Relaxed structures: Fm-3m CaS(100) on I4/mmm La2O2Te(101)

7 cells of CaS(100) on 4 of La2O2Te(101), with [01-3] along [13-1]; the film is strained by +2.6% and −2.8% in the plane and +0.3% along its normal. The learned potential PET-MAD placed the film on the substrate, for up to three pairs of terminations. DFT then relaxed up to 6 Å on each side of the interface, with the rest of the substrate held and the rest of the film rigid, and the same atoms of each slab alone.

The interface (49 Ca, 40 La, 40 O, 49 S and 20 Te atoms), relaxed in r2SCAN+rVV10:
198
Lattice="-6.1695 6.8511 0 -10.2825 -6.8511 0 0 0 51.2" pbc="T T F"
La -10.283 -6.447 6.768
La -12.339 0.404 6.768
La -8.226 0.404 6.768
La -4.113 0.404 6.768
O -8.226 -5.447 6.904
O -10.283 1.404 6.904
O -6.17 1.404 6.904
O -2.057 1.404 6.904
Te -14.395 -2.043 7.827
Te -10.282 -2.043 7.827
Te -6.169 -2.043 7.827
Te -8.225 4.809 7.827
O -10.282 -5.718 8.867
O -12.339 1.133 8.867
O -8.226 1.133 8.867
O -4.113 1.133 8.867
La -12.339 -4.548 9.119
La -8.226 -4.548 9.119
La -10.282 2.303 9.119
La -6.169 2.303 9.119
La -12.339 -0.612 10.502
La -8.226 -0.612 10.502
La -4.113 -0.612 10.502
La -6.17 6.239 10.502
O -14.396 0.578 10.803
O -10.283 0.578 10.803
O -6.17 0.578 10.803
O -2.057 0.578 10.803
Te -10.282 -3.147 11.776
Te -6.169 -3.147 11.776
Te -8.226 3.704 11.776
Te -4.113 3.704 11.776
O -12.339 -0.03 12.757
O -8.226 -0.03 12.757
O -4.113 -0.03 12.757
O -6.169 6.821 12.757
La -14.396 1.11 13.116
La -10.282 1.11 13.116
La -6.169 1.11 13.116
La -2.057 1.11 13.116
La -12.339 -1.788 14.36
La -8.226 -1.788 14.36
La -4.113 -1.788 14.36
La -6.169 5.063 14.36
O -14.396 -0.648 14.718
O -10.282 -0.648 14.718
O -6.169 -0.648 14.718
O -2.057 -0.648 14.718
Te -10.282 -4.382 15.699
Te -12.339 2.469 15.699
Te -8.226 2.469 15.699
Te -4.113 2.469 15.699
O -12.339 -1.265 16.68
O -8.226 -1.265 16.68
O -4.113 -1.265 16.68
O -6.169 5.586 16.68
La -14.396 -0.125 17.039
La -10.282 -0.125 17.039
La -6.169 -0.125 17.039
La -2.057 -0.125 17.039
La -12.339 -3.023 18.283
La -8.226 -3.023 18.283
La -10.282 3.829 18.283
La -6.169 3.829 18.283
O -14.396 -1.882 18.642
O -10.282 -1.882 18.642
O -6.169 -1.882 18.642
O -8.226 4.969 18.642
Te -10.282 -5.617 19.623
Te -12.339 1.235 19.623
Te -8.226 1.235 19.623
Te -4.113 1.235 19.623
O -12.323 -2.491 20.601
O -8.243 -2.495 20.609
O -4.129 -2.486 20.611
O -6.16 4.359 20.586
La -14.392 -1.317 20.902
La -10.287 -1.306 20.898
La -6.177 -1.306 20.918
La -2.052 -1.317 20.921
La -12.316 -4.244 22.322
La -8.249 -4.189 22.341
La -6.15 2.607 22.264
La -10.305 2.678 22.335
O -10.281 -3.067 22.531
O -4.071 3.748 22.487
O -8.201 3.777 22.526
O -6.241 -3.038 22.557
Te -10.318 -6.784 23.523
Te -4.168 0.152 23.492
Te -12.416 0.212 23.635
Te -8.277 0.244 23.589
O -10.269 3.641 24.501
La -14.373 -2.243 24.593
La -10.309 -2.106 24.631
O -6.069 3.32 24.598
O -12.303 -3.38 24.719
La -6.181 -2.211 24.712
La -8.214 4.532 24.671
O -8.268 -3.156 24.834
Ca -5.65 1.868 26.417
Ca -12.035 -4.134 27.087
S -6.763 -0.641 27.287
S -2.926 0.236 27.257
Ca -9.309 0.919 27.294
S -9.46 -5.502 27.424
Ca -8.171 -3.146 27.388
S -10.657 -1.557 27.426
Ca -13.122 0.024 27.43
S -11.808 2.434 27.358
S -7.976 3.354 27.388
S -4.196 4.297 27.419
Ca -6.613 5.848 27.612
Ca -4.27 -2.071 27.664
S -9.312 0.881 30.148
Ca -9.473 -5.45 30.234
S -11.954 -4.013 30.153
S -8.125 -3.014 30.218
Ca -10.634 -1.581 30.233
Ca -6.808 -0.548 30.184
S -13.126 -0.099 30.208
Ca -3.026 0.443 30.183
S -5.483 1.849 30.229
Ca -11.811 2.351 30.231
Ca -7.912 3.278 30.245
Ca -4.146 4.251 30.233
S -4.292 -2.058 30.304
S -6.659 5.771 30.285
S -9.45 -5.481 33.06
Ca -11.947 -4.013 33.06
Ca -8.128 -3.034 33.06
Ca -4.309 -2.055 33.06
S -10.625 -1.566 33.06
S -6.806 -0.587 33.06
Ca -13.122 -0.098 33.06
S -2.987 0.392 33.06
Ca -9.303 0.881 33.06
Ca -5.484 1.86 33.06
S -11.8 2.349 33.06
S -7.981 3.328 33.06
S -4.162 4.306 33.06
Ca -6.659 5.774 33.06
Ca -9.45 -5.481 35.911
S -11.947 -4.013 35.911
S -8.128 -3.034 35.911
S -4.309 -2.055 35.911
Ca -10.625 -1.566 35.911
Ca -6.806 -0.587 35.911
S -13.122 -0.098 35.911
Ca -2.987 0.392 35.911
S -9.303 0.881 35.911
S -5.484 1.86 35.911
Ca -11.8 2.349 35.911
Ca -7.981 3.328 35.911
Ca -4.162 4.306 35.911
S -6.659 5.774 35.911
S -9.45 -5.481 38.762
Ca -11.947 -4.013 38.762
Ca -8.128 -3.034 38.762
Ca -4.309 -2.055 38.762
S -10.625 -1.566 38.762
S -6.806 -0.587 38.762
Ca -13.122 -0.098 38.762
S -2.987 0.392 38.762
Ca -9.303 0.881 38.762
Ca -5.484 1.86 38.762
S -11.8 2.349 38.762
S -7.981 3.328 38.762
S -4.162 4.306 38.762
Ca -6.659 5.774 38.762
Ca -9.447 -5.484 41.62
S -11.947 -4.014 41.586
S -8.127 -3.035 41.586
S -4.308 -2.056 41.586
Ca -10.622 -1.569 41.62
Ca -6.803 -0.59 41.62
S -13.122 -0.099 41.586
Ca -2.984 0.388 41.62
S -9.303 0.88 41.586
S -5.483 1.859 41.586
Ca -11.797 2.346 41.62
Ca -7.978 3.325 41.62
Ca -4.159 4.303 41.62
S -6.659 5.773 41.586
Ca -11.942 -4.017 44.379
Ca -8.123 -3.038 44.379
Ca -4.304 -2.059 44.379
Ca -13.117 -0.102 44.379
Ca -9.298 0.877 44.379
Ca -5.479 1.856 44.379
Ca -6.654 5.771 44.379
S -9.446 -5.484 44.463
S -10.621 -1.569 44.463
S -6.802 -0.59 44.463
S -2.982 0.389 44.463
S -11.796 2.346 44.463
S -7.977 3.325 44.463
S -4.158 4.304 44.463

The strained slab of Fm-3m CaS(100) alone (49 Ca and 49 S atoms), relaxed in r2SCAN+rVV10:
98
Lattice="-6.1695 6.8511 0 -10.2825 -6.8511 0 0 0 30.24" pbc="T T F"
S -9.447 -5.478 6.568
S -10.622 -1.563 6.568
S -6.803 -0.584 6.568
S -2.984 0.395 6.568
S -11.797 2.352 6.568
S -7.978 3.331 6.568
S -4.159 4.309 6.568
Ca -11.944 -4.01 6.663
Ca -8.125 -3.031 6.663
Ca -4.306 -2.053 6.663
Ca -13.119 -0.095 6.663
Ca -9.3 0.884 6.663
Ca -5.48 1.862 6.663
Ca -6.656 5.777 6.663
Ca -9.448 -5.477 9.419
S -11.945 -4.009 9.441
S -8.126 -3.03 9.441
S -4.307 -2.051 9.441
Ca -10.623 -1.562 9.419
Ca -6.803 -0.584 9.419
S -13.12 -0.094 9.441
Ca -2.984 0.395 9.419
S -9.301 0.885 9.441
S -5.482 1.864 9.441
Ca -11.798 2.353 9.419
Ca -7.978 3.331 9.419
Ca -4.159 4.31 9.418
S -6.657 5.779 9.441
S -9.449 -5.475 12.27
Ca -11.946 -4.007 12.27
Ca -8.127 -3.029 12.27
Ca -4.308 -2.05 12.27
S -10.624 -1.56 12.27
S -6.805 -0.582 12.27
Ca -13.121 -0.092 12.27
S -2.986 0.397 12.27
Ca -9.302 0.886 12.27
Ca -5.483 1.865 12.27
S -11.799 2.354 12.27
S -7.98 3.333 12.27
S -4.161 4.312 12.27
Ca -6.658 5.78 12.27
Ca -9.449 -5.475 15.121
S -11.946 -4.007 15.121
S -8.127 -3.029 15.121
S -4.308 -2.05 15.121
Ca -10.624 -1.56 15.121
Ca -6.805 -0.582 15.121
S -13.121 -0.092 15.121
Ca -2.986 0.397 15.121
S -9.302 0.886 15.121
S -5.483 1.865 15.121
Ca -11.799 2.354 15.121
Ca -7.98 3.333 15.121
Ca -4.161 4.312 15.121
S -6.658 5.78 15.121
S -9.449 -5.475 17.972
Ca -11.946 -4.007 17.972
Ca -8.127 -3.029 17.972
Ca -4.308 -2.05 17.972
S -10.624 -1.56 17.972
S -6.805 -0.582 17.972
Ca -13.121 -0.092 17.972
S -2.986 0.397 17.972
Ca -9.302 0.886 17.972
Ca -5.483 1.865 17.972
S -11.799 2.354 17.972
S -7.98 3.333 17.972
S -4.161 4.312 17.972
Ca -6.658 5.78 17.972
Ca -9.446 -5.478 20.83
S -11.945 -4.008 20.796
S -8.126 -3.03 20.796
S -4.307 -2.051 20.796
Ca -10.621 -1.564 20.83
Ca -6.802 -0.585 20.83
S -13.121 -0.093 20.796
Ca -2.982 0.394 20.83
S -9.301 0.885 20.796
S -5.482 1.864 20.796
Ca -11.796 2.351 20.83
Ca -7.977 3.33 20.83
Ca -4.158 4.309 20.83
S -6.657 5.779 20.796
Ca -11.941 -4.011 23.589
Ca -8.122 -3.033 23.589
Ca -4.302 -2.054 23.589
Ca -13.116 -0.096 23.589
Ca -9.297 0.882 23.589
Ca -5.478 1.861 23.589
Ca -6.653 5.776 23.589
S -9.444 -5.478 23.673
S -10.62 -1.563 23.673
S -6.8 -0.585 23.673
S -2.981 0.394 23.673
S -11.795 2.352 23.673
S -7.976 3.33 23.673
S -4.156 4.309 23.673
